Relaxed structures from a DFT study of Hf(MeCp)(NH) adsorbed on Hf/N-terminated HfN(100)

They can include metastable forms and reference structures, such as a clean host or a free molecule. Learned potentials proposed many of the starting structures, and made any amorphous part.

A slab (C6H8Hf41N41), relaxed in rev-vdW-DF2 with the first 40 atoms held:
96
Lattice="10.1277 0 0 0 10.1277 0 0 0 27.5" pbc="T T F"
N 0.01 0 6
Hf 5.074 0 6
N 3.048 1.013 6
Hf 8.112 1.013 6
Hf 1.023 2.026 6
N 6.087 2.026 6
Hf 4.061 3.038 6
N 9.125 3.038 6
N 2.035 4.051 6
Hf 7.099 4.051 6
Hf 0.01 5.064 6
N 5.074 5.064 6
Hf 3.048 6.077 6
N 8.112 6.077 6
N 1.023 7.089 6
Hf 6.087 7.089 6
N 4.061 8.102 6
Hf 9.125 8.102 6
Hf 2.035 9.115 6
N 7.099 9.115 6
Hf 0.01 0 8.265
N 5.074 0 8.265
Hf 3.048 1.013 8.265
N 8.112 1.013 8.265
N 1.023 2.026 8.265
Hf 6.087 2.026 8.265
N 4.061 3.038 8.265
Hf 9.125 3.038 8.265
Hf 2.035 4.051 8.265
N 7.099 4.051 8.265
N 0.01 5.064 8.265
Hf 5.074 5.064 8.265
N 3.048 6.077 8.265
Hf 8.112 6.077 8.265
Hf 1.023 7.089 8.265
N 6.087 7.089 8.265
Hf 4.061 8.102 8.265
N 9.125 8.102 8.265
N 2.035 9.115 8.265
Hf 7.099 9.115 8.265
Hf 5.057 0.007 10.524
Hf 8.136 1.021 10.528
Hf 4.028 3.031 10.518
Hf 7.112 4.037 10.524
Hf 0.022 5.032 10.516
Hf 3.034 6.052 10.52
Hf 6.085 7.088 10.509
Hf 9.133 8.115 10.533
Hf 2.03 9.139 10.529
N 0.016 0.011 10.556
N 3.042 1.018 10.565
Hf 1.028 2.035 10.628
N 6.081 2.023 10.561
N 9.132 3.035 10.564
N 2.036 4.053 10.572
N 5.074 5.056 10.561
N 8.118 6.078 10.56
N 1.022 7.084 10.553
N 4.056 8.094 10.556
N 7.095 9.117 10.551
Hf 6.086 2.02 12.705
Hf 5.092 5.062 12.703
Hf 8.103 6.092 12.704
Hf 1.021 7.089 12.692
Hf 4.065 8.082 12.701
Hf 7.079 9.112 12.699
Hf 3.116 0.961 12.805
N 8.089 0.998 12.816
N 1.027 2.037 12.836
N 4.089 3.04 12.766
Hf 9.046 3.068 12.803
N 10.117 5.087 12.765
N 3.057 6.088 12.835
N 6.082 7.087 12.842
N 9.113 8.075 12.843
N 2.045 9.086 12.817
Hf 10.106 10.066 12.775
N 7.081 4.058 12.864
N 5.088 10.116 12.866
Hf 2.064 4.103 12.958
Hf 1.013 2.018 14.945
N 1.915 3.808 15.043
H 9.668 9.135 14.999
C 10.066 9.964 15.601
H 2.236 4.455 15.765
H 8.239 1.09 15.981
H 2.05 9.297 16.014
C 9.277 0.863 16.209
C 1.233 9.983 16.223
C 1.236 0.871 17.213
C 10.08 1.493 17.192
H 3.343 1.066 17.623
H 9.777 2.333 17.814
C 2.375 1.212 18.124
H 2.322 2.256 18.462
H 2.364 0.572 19.022

A slab (C6H8Hf41N41), relaxed in rev-vdW-DF2 with the first 40 atoms held:
96
Lattice="10.1277 0 0 0 10.1277 0 0 0 27.5" pbc="T T F"
N 0.01 0 6
Hf 5.074 0 6
N 3.048 1.013 6
Hf 8.112 1.013 6
Hf 1.023 2.026 6
N 6.087 2.026 6
Hf 4.061 3.038 6
N 9.125 3.038 6
N 2.035 4.051 6
Hf 7.099 4.051 6
Hf 0.01 5.064 6
N 5.074 5.064 6
Hf 3.048 6.077 6
N 8.112 6.077 6
N 1.023 7.089 6
Hf 6.087 7.089 6
N 4.061 8.102 6
Hf 9.125 8.102 6
Hf 2.035 9.115 6
N 7.099 9.115 6
Hf 0.01 0 8.265
N 5.074 0 8.265
Hf 3.048 1.013 8.265
N 8.112 1.013 8.265
N 1.023 2.026 8.265
Hf 6.087 2.026 8.265
N 4.061 3.038 8.265
Hf 9.125 3.038 8.265
Hf 2.035 4.051 8.265
N 7.099 4.051 8.265
N 0.01 5.064 8.265
Hf 5.074 5.064 8.265
N 3.048 6.077 8.265
Hf 8.112 6.077 8.265
Hf 1.023 7.089 8.265
N 6.087 7.089 8.265
Hf 4.061 8.102 8.265
N 9.125 8.102 8.265
N 2.035 9.115 8.265
Hf 7.099 9.115 8.265
Hf 5.081 0.015 10.523
Hf 8.105 1.045 10.518
Hf 0.997 2.038 10.521
Hf 4.084 3.043 10.526
Hf 10.105 5.051 10.517
Hf 3.059 6.069 10.533
Hf 6.095 7.066 10.529
Hf 9.112 8.089 10.524
Hf 2.034 9.115 10.511
N 0.002 -0.001 10.56
N 3.039 1.017 10.552
N 6.092 2.031 10.565
N 9.128 3.036 10.572
Hf 7.111 4.045 10.629
N 2.03 4.051 10.551
N 5.085 5.056 10.561
N 8.108 6.069 10.566
N 1.023 7.082 10.56
N 4.063 8.106 10.552
N 7.097 9.12 10.562
Hf 3.027 1.007 12.697
Hf 2.033 4.052 12.689
Hf 1.037 7.098 12.705
Hf 4.057 8.119 12.7
Hf 7.093 9.115 12.706
Hf 0.007 10.109 12.703
N 8.113 0.984 12.767
N 1.034 2.016 12.835
Hf 6.034 1.96 12.804
N 4.03 3.028 12.804
N 7.112 4.044 12.838
N 0.033 5.083 12.765
Hf 5.012 5.09 12.775
N 3.023 6.086 12.847
Hf 8.138 6.152 12.805
N 6.07 7.111 12.817
N 2.032 9.118 12.844
N 9.13 8.119 12.864
N 5.062 10.114 12.865
Hf 9.174 3.011 12.959
N 8.876 3.157 15.041
Hf 7.088 4.061 14.955
H 4.055 5.5 15.095
H 3.467 2.723 15.299
C 4.905 5.143 15.692
H 9.509 2.83 15.774
H 6.174 6.988 15.914
C 5.961 5.963 16.205
C 3.902 2.804 16.308
C 4.95 3.873 16.362
H 4.316 1.822 16.579
H 3.082 3.032 17.012
C 6.658 5.205 17.175
C 6.04 3.926 17.268
H 7.534 5.535 17.729
H 6.345 3.113 17.924

A slab (C6H8Hf41N41), relaxed in rev-vdW-DF2 with the first 40 atoms held:
96
Lattice="10.1277 0 0 0 10.1277 0 0 0 27.5" pbc="T T F"
N 0.01 0 6
Hf 5.074 0 6
N 3.048 1.013 6
Hf 8.112 1.013 6
Hf 1.023 2.026 6
N 6.087 2.026 6
Hf 4.061 3.038 6
N 9.125 3.038 6
N 2.035 4.051 6
Hf 7.099 4.051 6
Hf 0.01 5.064 6
N 5.074 5.064 6
Hf 3.048 6.077 6
N 8.112 6.077 6
N 1.023 7.089 6
Hf 6.087 7.089 6
N 4.061 8.102 6
Hf 9.125 8.102 6
Hf 2.035 9.115 6
N 7.099 9.115 6
Hf 0.01 0 8.265
N 5.074 0 8.265
Hf 3.048 1.013 8.265
N 8.112 1.013 8.265
N 1.023 2.026 8.265
Hf 6.087 2.026 8.265
N 4.061 3.038 8.265
Hf 9.125 3.038 8.265
Hf 2.035 4.051 8.265
N 7.099 4.051 8.265
N 0.01 5.064 8.265
Hf 5.074 5.064 8.265
N 3.048 6.077 8.265
Hf 8.112 6.077 8.265
Hf 1.023 7.089 8.265
N 6.087 7.089 8.265
Hf 4.061 8.102 8.265
N 9.125 8.102 8.265
N 2.035 9.115 8.265
Hf 7.099 9.115 8.265
Hf 5.081 0.016 10.523
Hf 8.105 1.046 10.518
Hf 0.997 2.039 10.52
Hf 4.084 3.044 10.527
Hf 10.106 5.052 10.517
Hf 3.059 6.07 10.532
Hf 6.095 7.067 10.528
Hf 9.112 8.09 10.524
Hf 2.034 9.116 10.511
N 0.003 0 10.56
N 3.039 1.018 10.552
N 6.092 2.032 10.566
N 9.128 3.037 10.572
Hf 7.111 4.046 10.629
N 2.03 4.052 10.551
N 5.085 5.057 10.561
N 8.109 6.07 10.564
N 1.023 7.083 10.56
N 4.064 8.107 10.551
N 7.097 9.121 10.562
Hf 3.028 1.009 12.697
Hf 2.034 4.054 12.69
Hf 1.038 7.099 12.705
Hf 4.057 8.121 12.7
Hf 7.094 9.117 12.705
Hf 0.008 10.11 12.703
N 8.113 0.986 12.767
N 1.035 2.018 12.835
Hf 6.035 1.963 12.805
N 4.031 3.029 12.806
N 7.113 4.046 12.838
N 0.034 5.085 12.764
Hf 5.013 5.091 12.775
N 3.024 6.087 12.846
Hf 8.14 6.154 12.804
N 6.071 7.113 12.815
N 2.033 9.12 12.844
N 9.131 8.121 12.864
N 5.063 10.116 12.865
Hf 9.175 3.013 12.959
N 8.879 3.16 15.041
Hf 7.097 4.078 14.954
H 4.059 5.51 15.082
H 3.506 2.726 15.337
C 4.917 5.171 15.678
H 9.508 2.828 15.774
H 6.176 7.027 15.851
C 5.97 6.008 16.168
C 3.933 2.839 16.346
C 4.973 3.916 16.376
H 4.351 1.869 16.649
H 3.106 3.082 17.037
C 6.678 5.277 17.149
C 6.067 3.996 17.276
H 7.556 5.624 17.689
H 6.382 3.2 17.949

A slab (C6H8Hf41N41), relaxed in rev-vdW-DF2 with the first 40 atoms held:
96
Lattice="10.1277 0 0 0 10.1277 0 0 0 27.5" pbc="T T F"
N 0.01 0 6
Hf 5.074 0 6
N 3.048 1.013 6
Hf 8.112 1.013 6
Hf 1.023 2.026 6
N 6.087 2.026 6
Hf 4.061 3.038 6
N 9.125 3.038 6
N 2.035 4.051 6
Hf 7.099 4.051 6
Hf 0.01 5.064 6
N 5.074 5.064 6
Hf 3.048 6.077 6
N 8.112 6.077 6
N 1.023 7.089 6
Hf 6.087 7.089 6
N 4.061 8.102 6
Hf 9.125 8.102 6
Hf 2.035 9.115 6
N 7.099 9.115 6
Hf 0.01 0 8.265
N 5.074 0 8.265
Hf 3.048 1.013 8.265
N 8.112 1.013 8.265
N 1.023 2.026 8.265
Hf 6.087 2.026 8.265
N 4.061 3.038 8.265
Hf 9.125 3.038 8.265
Hf 2.035 4.051 8.265
N 7.099 4.051 8.265
N 0.01 5.064 8.265
Hf 5.074 5.064 8.265
N 3.048 6.077 8.265
Hf 8.112 6.077 8.265
Hf 1.023 7.089 8.265
N 6.087 7.089 8.265
Hf 4.061 8.102 8.265
N 9.125 8.102 8.265
N 2.035 9.115 8.265
Hf 7.099 9.115 8.265
Hf 5.064 0.008 10.532
Hf 8.144 1.026 10.517
Hf 4.039 3.034 10.529
Hf 7.125 4.038 10.52
Hf 0.017 5.031 10.518
Hf 3.042 6.06 10.524
Hf 6.089 7.089 10.51
N 4.059 8.098 10.549
Hf 9.138 8.115 10.524
Hf 2.027 9.138 10.527
N 0.013 0.008 10.566
N 3.037 1.02 10.562
Hf 1.012 2.033 10.629
N 6.092 2.026 10.555
N 9.122 3.04 10.572
N 2.03 4.046 10.564
N 5.083 5.059 10.556
N 8.12 6.077 10.561
N 1.025 7.084 10.558
N 7.099 9.122 10.561
Hf 6.087 2.024 12.694
Hf 5.095 5.07 12.701
Hf 8.115 6.096 12.703
Hf 1.029 7.09 12.701
Hf 4.066 8.083 12.696
Hf 7.086 9.107 12.706
Hf 3.106 0.98 12.775
N 8.09 0.993 12.766
N 1.009 2.033 12.837
N 4.092 3.048 12.817
Hf 2.088 4.116 12.804
N 7.088 4.061 12.834
N 0.008 5.094 12.766
N 6.09 7.085 12.843
N 2.051 9.092 12.805
N 5.098 10.118 12.848
Hf 10.113 10.052 12.805
N 3.06 6.091 12.867
N 9.12 8.086 12.864
Hf 9.077 3.068 12.959
Hf 1.04 2.031 14.955
N 9.369 2.913 15.04
H 4.016 0.485 15.106
H 2.165 8.468 15.321
C 3.218 0.95 15.702
H 8.727 3.215 15.775
H 3.921 3.077 15.914
C 3.233 2.289 16.208
C 1.957 8.87 16.325
C 2.178 0.222 16.373
H 0.922 8.608 16.587
H 2.626 8.355 17.038
C 2.206 2.392 17.175
C 1.56 1.127 17.274
H 1.937 3.293 17.723
H 0.725 0.884 17.929
